Relaxed structures: P63/mmc PtSn(10-10) on C2/m Sc2Si2O7(010)

4 cells of PtSn(10-10) on 3 of Sc2Si2O7(010), with [1-21-3] along [100]; the film is strained by +4.0% and −5.0% in the plane and +1.0% along its normal. The learned potential PET-MAD placed the film on the substrate, for up to three pairs of terminations. DFT then relaxed up to 6 Å on each side of the interface, with the rest of the substrate held and the rest of the film rigid, and the same atoms of each slab alone.

The interface (105 O, 32 Pt, 30 Sc, 30 Si and 32 Sn atoms), relaxed in r2SCAN+rVV10:
229
Lattice="-1.4331 6.3531 0 -14.043 0 0 0 0 48" pbc="T T F"
O -13.329 1.758 6.755
O -8.648 1.758 6.755
O -3.967 1.758 6.755
Sc -10.079 3.176 6.836
Sc -5.398 3.176 6.836
Sc -0.717 3.176 6.836
O -11.512 4.596 6.752
O -6.831 4.596 6.752
O -2.15 4.596 6.752
O -11.703 0 7.943
O -7.022 0 7.943
O -2.341 0 7.943
Si -12.485 1.4 8.081
Si -7.804 1.4 8.081
Si -3.123 1.4 8.081
Si -12.352 4.953 8.081
Si -7.671 4.953 8.081
Si -2.99 4.953 8.081
O -11.201 2.424 8.282
O -6.52 2.424 8.282
O -1.839 2.424 8.282
O -13.639 3.931 8.283
O -8.958 3.931 8.283
O -4.277 3.931 8.283
O -13.39 1.441 9.455
O -8.709 1.441 9.455
O -4.028 1.441 9.455
O -11.448 4.913 9.455
O -6.767 4.913 9.455
O -2.086 4.913 9.455
Sc -10.079 3.177 9.862
Sc -5.398 3.177 9.862
Sc -0.717 3.177 9.862
Sc -9.362 0.001 10.792
Sc -4.681 0.001 10.792
Sc 0 0.001 10.792
O -10.728 1.674 11.107
O -6.047 1.674 11.107
O -1.366 1.674 11.107
O -14.112 4.68 11.108
O -9.431 4.68 11.108
O -4.75 4.68 11.108
O -12.888 0.674 12.435
O -8.207 0.674 12.435
O -3.526 0.674 12.435
Si -11.669 1.752 12.435
Si -6.988 1.752 12.435
Si -2.307 1.752 12.435
O -12.419 3.177 12.435
O -7.738 3.177 12.435
O -3.057 3.177 12.435
Si -13.169 4.601 12.435
Si -8.488 4.601 12.435
Si -3.807 4.601 12.435
O -11.95 5.679 12.435
O -7.269 5.679 12.435
O -2.588 5.679 12.435
O -10.74 1.675 13.775
O -6.059 1.675 13.775
O -1.378 1.675 13.775
O -14.098 4.678 13.775
O -9.417 4.678 13.775
O -4.736 4.678 13.775
Sc -9.362 0 14.055
Sc -4.681 0 14.055
Sc 0 0 14.055
Sc -10.079 3.177 15.063
Sc -5.397 3.177 15.063
Sc -0.717 3.177 15.063
O -13.381 1.502 15.343
O -8.7 1.502 15.343
O -4.019 1.502 15.343
O -11.457 4.851 15.343
O -6.776 4.851 15.343
O -2.095 4.851 15.343
O -11.703 0 16.683
O -7.021 0 16.683
O -2.341 0 16.683
Si -12.452 1.424 16.683
Si -7.771 1.424 16.683
Si -3.09 1.424 16.683
O -11.234 2.503 16.683
O -6.553 2.503 16.683
O -1.872 2.503 16.683
O -13.604 3.85 16.683
O -8.923 3.85 16.683
O -4.242 3.85 16.683
Si -12.386 4.929 16.683
Si -7.705 4.929 16.683
Si -3.024 4.929 16.683
O -13.381 1.502 18.024
O -8.7 1.502 18.024
O -4.019 1.502 18.024
O -11.457 4.851 18.024
O -6.776 4.851 18.024
O -2.095 4.851 18.024
Sc -10.079 3.177 18.303
Sc -5.397 3.177 18.303
Sc -0.717 3.177 18.303
Sc -9.362 0 19.312
Sc -4.681 0 19.312
Sc 0 0 19.312
O -10.74 1.675 19.591
O -6.059 1.675 19.591
O -1.378 1.675 19.591
O -14.098 4.678 19.591
O -9.417 4.678 19.591
O -4.736 4.678 19.591
O -12.888 0.674 20.931
O -8.207 0.674 20.931
O -3.526 0.674 20.931
Si -11.669 1.752 20.931
Si -6.988 1.752 20.931
Si -2.307 1.752 20.931
O -12.419 3.177 20.931
O -7.738 3.177 20.931
O -3.057 3.177 20.931
Si -13.169 4.601 20.931
Si -8.488 4.601 20.931
Si -3.807 4.601 20.931
O -11.95 5.679 20.931
O -7.269 5.679 20.931
O -2.588 5.679 20.931
O -10.727 1.67 22.264
O -6.063 1.677 22.271
O -1.377 1.674 22.268
O -14.094 4.676 22.271
O -9.43 4.683 22.264
O -4.736 4.679 22.268
Sc -14.034 0.013 22.54
Sc -6.123 6.34 22.54
Sc -9.362 0 22.573
Sc -14.756 3.174 23.543
Sc -10.078 3.176 23.529
Sc -5.401 3.179 23.543
O -13.37 1.5 23.816
O -4.035 1.454 23.837
O -6.787 4.853 23.816
O -2.078 4.899 23.837
O -8.702 1.529 23.88
O -11.455 4.823 23.879
O -11.211 2.414 25.15
O -1.897 2.451 25.113
O -8.946 3.938 25.149
O -4.216 3.902 25.112
O -7.003 0.05 25.153
Si -12.478 1.365 25.186
Si -3.134 1.395 25.182
Si -7.729 1.471 25.198
O -6.501 2.539 25.192
O -13.655 3.813 25.193
Si -12.427 4.882 25.198
Si -7.679 4.987 25.186
Si -2.98 4.959 25.182
O -13.154 6.303 25.152
O -2.34 0 25.335
O -13.407 1.482 26.497
O -4.074 1.641 26.493
O -2.04 4.713 26.493
O -6.75 4.87 26.497
O -8.603 1.686 26.569
Sc -10.078 3.176 26.631
O -11.552 4.667 26.568
Sc -0.732 2.895 26.73
Sc -5.381 3.458 26.729
Sn -4.302 0.65 28.34
Sn -1.808 5.707 28.338
Sn -8.08 2.232 28.637
Sn -12.073 4.126 28.637
Pt -1.794 1.264 29.303
Pt -4.315 5.094 29.304
Pt -10.725 1.996 29.366
Pt -5.54 2.727 29.386
Pt -14.612 3.631 29.385
Pt -9.428 4.362 29.366
Pt -6.727 0.299 29.601
Pt -13.426 6.059 29.6
Sn -9.36 0.003 30.571
Sn -13.32 1.677 30.636
Sn -3.054 3.179 30.594
Sn -6.832 4.681 30.636
Sn -2.338 0.003 31.735
Sn -10.076 3.179 31.81
Sn -6.173 1.594 31.883
Sn -13.979 4.765 31.883
Pt -13.855 0.415 33.012
Pt -8.757 1.189 32.991
Pt -3.634 1.984 33.012
Pt -12.633 2.787 33.032
Pt -7.519 3.571 33.032
Pt -2.475 4.375 33.013
Pt -11.396 5.169 32.991
Pt -6.297 5.944 33.012
Sn -11.294 0.797 34.219
Sn -1.12 2.385 34.219
Sn -4.989 3.973 34.219
Sn -8.858 5.562 34.219
Sn -4.272 0.797 35.403
Sn -8.141 2.386 35.403
Sn -12.01 3.974 35.403
Sn -1.836 5.562 35.403
Pt -6.814 0.398 36.6
Pt -1.732 1.195 36.6
Pt -10.683 1.986 36.6
Pt -5.601 2.783 36.6
Pt -14.552 3.574 36.6
Pt -9.47 4.371 36.6
Pt -4.378 5.163 36.6
Pt -13.339 5.96 36.6
Sn -9.357 0.004 37.803
Sn -13.227 1.593 37.803
Sn -3.053 3.181 37.803
Sn -6.922 4.769 37.803
Sn -2.34 0.003 38.983
Sn -6.209 1.591 38.983
Sn -10.078 3.179 38.983
Sn -13.947 4.768 38.983
Pt -13.857 0.388 40.141
Pt -8.733 1.211 40.147
Pt -3.683 1.976 40.141
Pt -12.602 2.799 40.147
Pt -7.552 3.565 40.141
Pt -2.429 4.388 40.147
Pt -11.421 5.153 40.141
Pt -6.298 5.976 40.147
Sn -11.295 0.797 41.244
Sn -1.121 2.386 41.244
Sn -4.99 3.974 41.244
Sn -8.859 5.562 41.244

The strained slab of P63/mmc PtSn(10-10) alone (32 Pt and 32 Sn atoms), relaxed in r2SCAN+rVV10:
64
Lattice="-1.4331 6.3531 0 -14.043 0 0 0 0 25.92" pbc="T T F"
Sn -4.269 0.796 6.488
Sn -8.139 2.384 6.488
Sn -12.008 3.972 6.488
Sn -1.834 5.561 6.488
Pt -6.848 0.409 7.676
Pt -1.69 1.183 7.676
Pt -10.717 1.997 7.676
Pt -5.559 2.771 7.676
Pt -14.587 3.585 7.676
Pt -9.428 4.36 7.676
Pt -4.413 5.173 7.676
Pt -13.297 5.948 7.676
Sn -9.356 0.002 8.751
Sn -13.225 1.59 8.751
Sn -3.051 3.178 8.751
Sn -6.92 4.767 8.751
Sn -2.335 0.002 9.99
Sn -6.204 1.59 9.99
Sn -10.073 3.178 9.99
Sn -13.942 4.767 9.99
Pt -13.822 0.401 11.164
Pt -8.76 1.191 11.164
Pt -3.648 1.989 11.164
Pt -12.629 2.779 11.164
Pt -7.517 3.578 11.164
Pt -2.455 4.368 11.164
Pt -11.386 5.166 11.164
Pt -6.324 5.956 11.164
Sn -11.291 0.796 12.367
Sn -1.117 2.384 12.367
Sn -4.986 3.972 12.367
Sn -8.855 5.561 12.367
Sn -4.269 0.796 13.551
Sn -8.138 2.385 13.551
Sn -12.007 3.973 13.551
Sn -1.833 5.561 13.551
Pt -6.811 0.397 14.748
Pt -1.729 1.194 14.749
Pt -10.68 1.985 14.748
Pt -5.598 2.782 14.749
Pt -14.549 3.573 14.748
Pt -9.467 4.37 14.749
Pt -4.375 5.162 14.748
Pt -13.336 5.959 14.749
Sn -9.354 0.004 15.951
Sn -13.223 1.592 15.951
Sn -3.049 3.18 15.951
Sn -6.918 4.769 15.951
Sn -2.337 0.002 17.131
Sn -6.206 1.59 17.131
Sn -10.075 3.178 17.131
Sn -13.944 4.767 17.131
Pt -13.854 0.387 18.289
Pt -8.73 1.21 18.295
Pt -3.68 1.975 18.289
Pt -12.599 2.798 18.295
Pt -7.549 3.564 18.289
Pt -2.425 4.387 18.295
Pt -11.418 5.152 18.289
Pt -6.294 5.975 18.295
Sn -11.292 0.796 19.392
Sn -1.118 2.385 19.392
Sn -4.987 3.973 19.392
Sn -8.856 5.561 19.392
